Relaxed structures: R-3 MgTiO3(01-12) on Fd-3m Si(110)

3 cells of MgTiO3(01-12) on 4 of Si(110), with [01-1-1] along [001]; the film is strained by +1.5% and −0.3% in the plane and −0.4% along its normal. The learned potential PET-MAD placed the film on the substrate, for up to three pairs of terminations. DFT then relaxed up to 6 Å on each side of the interface, with the rest of the substrate held and the rest of the film rigid, and the same atoms of each slab alone.

The interface (8 H, 30 Mg, 90 O, 96 Si and 30 Ti atoms), relaxed in r2SCAN+rVV10:
254
Lattice="0 5.431 0 -15.3612 0 0 0 0 56" pbc="T T F"
H -15.353 2.223 7.421
H -11.513 2.223 7.421
H -7.673 2.223 7.421
H -3.832 2.223 7.421
H -13.43 4.58 7.421
H -9.589 4.58 7.421
H -5.749 4.58 7.421
H -1.909 4.58 7.421
Si -13.434 0.02 8.636
Si -9.593 0.02 8.636
Si -5.753 0.02 8.636
Si -1.913 0.02 8.636
Si -15.353 1.355 8.637
Si -11.513 1.355 8.637
Si -7.672 1.355 8.637
Si -3.832 1.355 8.637
Si -15.355 2.723 10.537
Si -11.515 2.723 10.537
Si -7.675 2.723 10.537
Si -3.834 2.723 10.537
Si -13.434 4.077 10.535
Si -9.594 4.077 10.535
Si -5.754 4.077 10.535
Si -1.913 4.077 10.535
Si -15.357 1.359 12.449
Si -11.517 1.359 12.449
Si -7.677 1.359 12.449
Si -3.836 1.359 12.449
Si -13.439 0.004 12.451
Si -9.598 0.004 12.451
Si -5.758 0.004 12.451
Si -1.918 0.004 12.451
Si -11.521 2.716 14.364
Si -7.681 2.716 14.364
Si -3.84 2.716 14.364
Si 0 2.716 14.364
Si -13.441 4.073 14.364
Si -9.601 4.073 14.364
Si -5.76 4.073 14.364
Si -1.92 4.073 14.364
Si -13.441 0 16.284
Si -9.601 0 16.284
Si -5.76 0 16.284
Si -1.92 0 16.284
Si -11.521 1.358 16.284
Si -7.681 1.358 16.284
Si -3.84 1.358 16.284
Si 0 1.358 16.284
Si -11.521 2.716 18.204
Si -7.681 2.716 18.204
Si -3.84 2.716 18.204
Si 0 2.716 18.204
Si -13.441 4.073 18.204
Si -9.601 4.073 18.204
Si -5.76 4.073 18.204
Si -1.92 4.073 18.204
Si -13.441 0 20.124
Si -9.601 0 20.124
Si -5.76 0 20.124
Si -1.92 0 20.124
Si -11.521 1.358 20.124
Si -7.681 1.358 20.124
Si -3.84 1.358 20.124
Si 0 1.358 20.124
Si -11.521 2.716 22.044
Si -7.681 2.716 22.044
Si -3.84 2.716 22.044
Si 0 2.716 22.044
Si -13.441 4.073 22.044
Si -9.601 4.073 22.044
Si -5.76 4.073 22.044
Si -1.92 4.073 22.044
Si -13.441 0 23.965
Si -9.601 0 23.965
Si -5.76 0 23.965
Si -1.92 0 23.965
Si -11.521 1.358 23.965
Si -7.681 1.358 23.965
Si -3.84 1.358 23.965
Si 0 1.358 23.965
Si -0.035 2.755 25.834
Si -13.418 4.014 25.808
Si -11.489 2.677 25.916
Si -7.699 2.718 25.915
Si -3.831 2.723 25.885
Si -9.611 4.077 25.89
Si -5.751 4.061 25.906
Si -1.951 4.121 25.926
Si -15.351 1.305 27.64
Si -13.436 5.418 27.628
Si -5.727 0.085 27.773
Si -7.697 1.277 27.803
Si -1.945 0.062 27.883
Si -11.525 1.307 27.862
Si -3.846 1.477 27.873
Si -9.617 5.34 27.875
Si -15.23 2.678 29.456
Si -13.557 4.298 29.61
Si -7.563 2.638 29.681
Si -11.826 2.738 29.722
Si -9.544 3.884 29.724
Si -1.764 4.023 29.73
Si -5.845 4.216 29.69
Si -3.868 2.873 29.785
O -7.076 1.952 31.212
O -11.99 2.116 31.312
O -1.379 4.57 31.291
O -6.171 4.664 31.311
Mg -13.117 0.172 31.85
Mg -8.013 0.141 31.861
O -1.927 1.907 31.893
Ti -5.347 2.675 31.933
Ti -0.31 2.782 31.901
O -11.321 4.84 31.94
Ti -10.514 3.283 31.996
Mg -2.9 0.128 32.076
O -14.597 1.407 32.617
O -9.389 1.58 32.571
O -4.483 1.269 32.678
O -3.911 3.881 32.715
O -14.211 3.963 32.778
O -8.936 4.11 32.949
Ti -8.077 2.595 33.547
Ti -2.774 2.579 33.522
Mg -5.49 5.173 33.476
Mg -0.279 5.307 33.522
Mg -10.543 0.253 33.552
Ti -13.183 2.598 33.581
O -6.287 3.271 33.688
O -12.497 0.699 33.948
O -7.276 0.674 33.892
O -11.453 3.139 33.861
O -1.219 3.438 33.86
O -2.161 0.61 33.978
O -3.588 2.402 35.234
O -8.729 2.451 35.248
O -13.88 2.482 35.259
O -4.599 5.151 35.348
O -14.835 5.202 35.374
O -9.723 5.234 35.353
Ti -7.992 0.5 35.626
Mg -5.433 3.197 35.609
Ti -13.141 0.51 35.675
Ti -2.919 0.503 35.663
Mg -10.585 3.26 35.651
Mg -0.361 3.257 35.69
O -7.018 4.533 36.342
O -12.136 4.544 36.372
O -1.903 4.552 36.412
O -6.47 1.65 36.456
O -11.593 1.659 36.481
O -1.34 1.66 36.485
Ti -10.573 0.266 37.195
Ti -5.453 0.266 37.195
Ti -0.332 0.266 37.195
Mg -13.14 2.979 37.197
Mg -8.02 2.979 37.197
Mg -2.9 2.979 37.197
O -14.009 1.033 37.491
O -8.889 1.033 37.491
O -3.768 1.033 37.491
O -15.006 3.763 37.6
O -9.885 3.763 37.6
O -4.765 3.763 37.6
O -11.26 0.126 38.927
O -6.139 0.126 38.927
O -1.019 0.126 38.927
O -12.261 2.855 39.036
O -7.14 2.855 39.036
O -2.02 2.855 39.036
Mg -13.128 0.908 39.331
Mg -8.008 0.908 39.331
Mg -2.887 0.908 39.331
Ti -10.575 3.622 39.333
Ti -5.455 3.622 39.333
Ti -0.335 3.622 39.333
O -14.694 2.22 40.059
O -9.574 2.22 40.059
O -4.453 2.22 40.059
O -14.136 4.769 40.147
O -9.016 4.769 40.147
O -3.896 4.769 40.147
Mg -10.58 0.648 40.876
Mg -5.46 0.648 40.876
Mg -0.339 0.648 40.876
Ti -13.133 3.367 40.873
Ti -8.013 3.367 40.873
Ti -2.892 3.367 40.873
O -11.449 4.134 41.17
O -6.328 4.134 41.17
O -1.208 4.134 41.17
O -12.445 1.433 41.279
O -7.325 1.433 41.279
O -2.205 1.433 41.279
O -13.82 3.227 42.605
O -8.7 3.227 42.605
O -3.579 3.227 42.605
O -14.821 0.524 42.714
O -9.7 0.524 42.714
O -4.58 0.524 42.714
Ti -13.136 1.292 43.011
Ti -8.015 1.292 43.011
Ti -2.895 1.292 43.011
Mg -10.568 4.009 43.009
Mg -5.447 4.009 43.009
Mg -0.327 4.009 43.009
O -12.134 5.321 43.738
O -7.013 5.321 43.738
O -1.893 5.321 43.738
O -11.575 2.442 43.809
O -6.455 2.442 43.809
O -1.334 2.442 43.809
Ti -10.579 1.052 44.545
Ti -5.459 1.052 44.545
Ti -0.339 1.052 44.545
Mg -13.133 3.739 44.53
Mg -8.013 3.739 44.53
Mg -2.892 3.739 44.53
O -13.998 1.798 44.849
O -8.878 1.798 44.849
O -3.758 1.798 44.849
O -14.971 4.549 44.986
O -9.851 4.549 44.986
O -4.73 4.549 44.986
O -11.289 0.938 46.237
O -6.169 0.938 46.237
O -1.049 0.938 46.237
O -12.267 3.704 46.352
O -7.147 3.704 46.352
O -2.026 3.704 46.352
Mg -13.189 1.594 46.72
Mg -8.069 1.594 46.72
Mg -2.948 1.594 46.72
Ti -10.46 4.445 46.74
Ti -5.34 4.445 46.74
Ti -0.22 4.445 46.74
O -14.725 2.972 47.466
O -9.605 2.972 47.466
O -4.484 2.972 47.466
O -14.217 0.097 47.612
O -9.097 0.097 47.612
O -3.976 0.097 47.612
Ti -12.931 3.981 48.064
Ti -7.81 3.981 48.064
Ti -2.69 3.981 48.064
Mg -10.707 1.417 48.164
Mg -5.586 1.417 48.164
Mg -0.466 1.417 48.164
O -11.505 4.992 48.468
O -6.385 4.992 48.468
O -1.264 4.992 48.468
O -12.405 2.349 48.59
O -7.284 2.349 48.59
O -2.164 2.349 48.59

The strained slab of R-3 MgTiO3(01-12) alone (30 Mg, 90 O and 30 Ti atoms), relaxed in r2SCAN+rVV10:
150
Lattice="0 5.431 0 -15.3612 0 0 0 0 30.24" pbc="T T F"
O -11.289 4.649 6.634
O -6.169 4.649 6.634
O -1.048 4.649 6.634
O -12.213 2.001 6.748
O -7.093 2.001 6.748
O -1.973 2.001 6.748
Mg -12.999 0.143 7.049
Mg -7.878 0.143 7.049
Mg -2.758 0.143 7.049
Ti -10.785 3.005 7.158
Ti -5.665 3.005 7.158
Ti -0.544 3.005 7.158
O -14.622 1.465 7.605
O -9.502 1.464 7.605
O -4.382 1.464 7.605
O -14.105 4.024 7.763
O -8.985 4.024 7.763
O -3.864 4.024 7.763
Ti -13.256 2.547 8.474
Ti -8.135 2.547 8.475
Ti -3.015 2.547 8.474
Mg -10.519 5.4 8.496
Mg -5.399 5.4 8.496
Mg -0.278 5.4 8.496
O -11.446 3.282 8.872
O -6.326 3.282 8.872
O -1.205 3.282 8.872
O -12.412 0.62 8.981
O -7.291 0.62 8.981
O -2.171 0.62 8.981
O -13.861 2.439 10.23
O -8.741 2.439 10.23
O -3.621 2.439 10.23
O -14.835 5.194 10.368
O -9.715 5.194 10.368
O -4.594 5.194 10.368
Ti -13.13 0.503 10.673
Ti -8.01 0.503 10.673
Ti -2.889 0.503 10.673
Mg -10.58 3.242 10.693
Mg -5.459 3.241 10.693
Mg -0.339 3.242 10.693
O -12.136 4.543 11.409
O -7.016 4.543 11.409
O -1.895 4.543 11.409
O -11.592 1.659 11.498
O -6.471 1.659 11.498
O -1.351 1.659 11.498
Ti -10.572 0.269 12.21
Ti -5.452 0.269 12.21
Ti -0.331 0.269 12.21
Mg -13.139 2.982 12.213
Mg -8.019 2.982 12.213
Mg -2.899 2.982 12.213
O -14.008 1.036 12.507
O -8.888 1.036 12.507
O -3.767 1.036 12.507
O -15.005 3.766 12.616
O -9.884 3.766 12.616
O -4.764 3.766 12.616
O -11.259 0.129 13.943
O -6.138 0.129 13.943
O -1.018 0.129 13.943
O -12.26 2.857 14.052
O -7.139 2.857 14.052
O -2.019 2.857 14.052
Mg -13.127 0.911 14.347
Mg -8.007 0.911 14.347
Mg -2.886 0.911 14.347
Ti -10.575 3.625 14.348
Ti -5.454 3.625 14.348
Ti -0.334 3.625 14.348
O -14.693 2.223 15.075
O -9.573 2.223 15.075
O -4.452 2.223 15.075
O -14.136 4.771 15.163
O -9.015 4.771 15.163
O -3.895 4.771 15.163
Mg -10.579 0.651 15.892
Mg -5.459 0.651 15.892
Mg -0.339 0.651 15.892
Ti -13.132 3.37 15.889
Ti -8.012 3.37 15.889
Ti -2.892 3.37 15.889
O -11.448 4.137 16.185
O -6.327 4.137 16.185
O -1.207 4.137 16.185
O -12.445 1.436 16.294
O -7.324 1.436 16.294
O -2.204 1.436 16.294
O -13.819 3.23 17.621
O -8.699 3.23 17.621
O -3.578 3.23 17.621
O -14.82 0.527 17.73
O -9.7 0.527 17.73
O -4.579 0.527 17.73
Ti -13.135 1.294 18.027
Ti -8.014 1.294 18.027
Ti -2.894 1.294 18.027
Mg -10.567 4.012 18.025
Mg -5.447 4.012 18.025
Mg -0.326 4.012 18.025
O -11.574 2.445 18.825
O -6.454 2.445 18.825
O -1.333 2.445 18.825
O -12.133 5.324 18.753
O -7.013 5.324 18.753
O -1.892 5.324 18.753
Mg -13.132 3.742 19.546
Mg -8.012 3.742 19.546
Mg -2.892 3.742 19.546
Ti -10.579 1.055 19.561
Ti -5.458 1.055 19.561
Ti -0.338 1.055 19.561
O -13.998 1.801 19.865
O -8.877 1.801 19.865
O -3.757 1.801 19.865
O -14.97 4.552 20.002
O -9.85 4.552 20.002
O -4.729 4.552 20.002
O -11.289 0.941 21.253
O -6.168 0.941 21.253
O -1.048 0.941 21.253
O -12.266 3.706 21.368
O -7.146 3.706 21.368
O -2.026 3.706 21.368
Mg -13.188 1.597 21.736
Mg -8.068 1.597 21.736
Mg -2.947 1.597 21.736
Ti -10.46 4.448 21.756
Ti -5.339 4.448 21.756
Ti -0.219 4.448 21.756
O -14.724 2.975 22.482
O -9.604 2.975 22.482
O -4.484 2.975 22.482
O -14.216 0.1 22.627
O -9.096 0.1 22.627
O -3.975 0.1 22.627
Ti -12.93 3.984 23.08
Ti -7.809 3.984 23.08
Ti -2.689 3.984 23.08
Mg -10.706 1.42 23.18
Mg -5.585 1.42 23.18
Mg -0.465 1.42 23.18
O -11.504 4.995 23.484
O -6.384 4.995 23.484
O -1.264 4.995 23.484
O -12.404 2.352 23.606
O -7.283 2.352 23.606
O -2.163 2.352 23.606
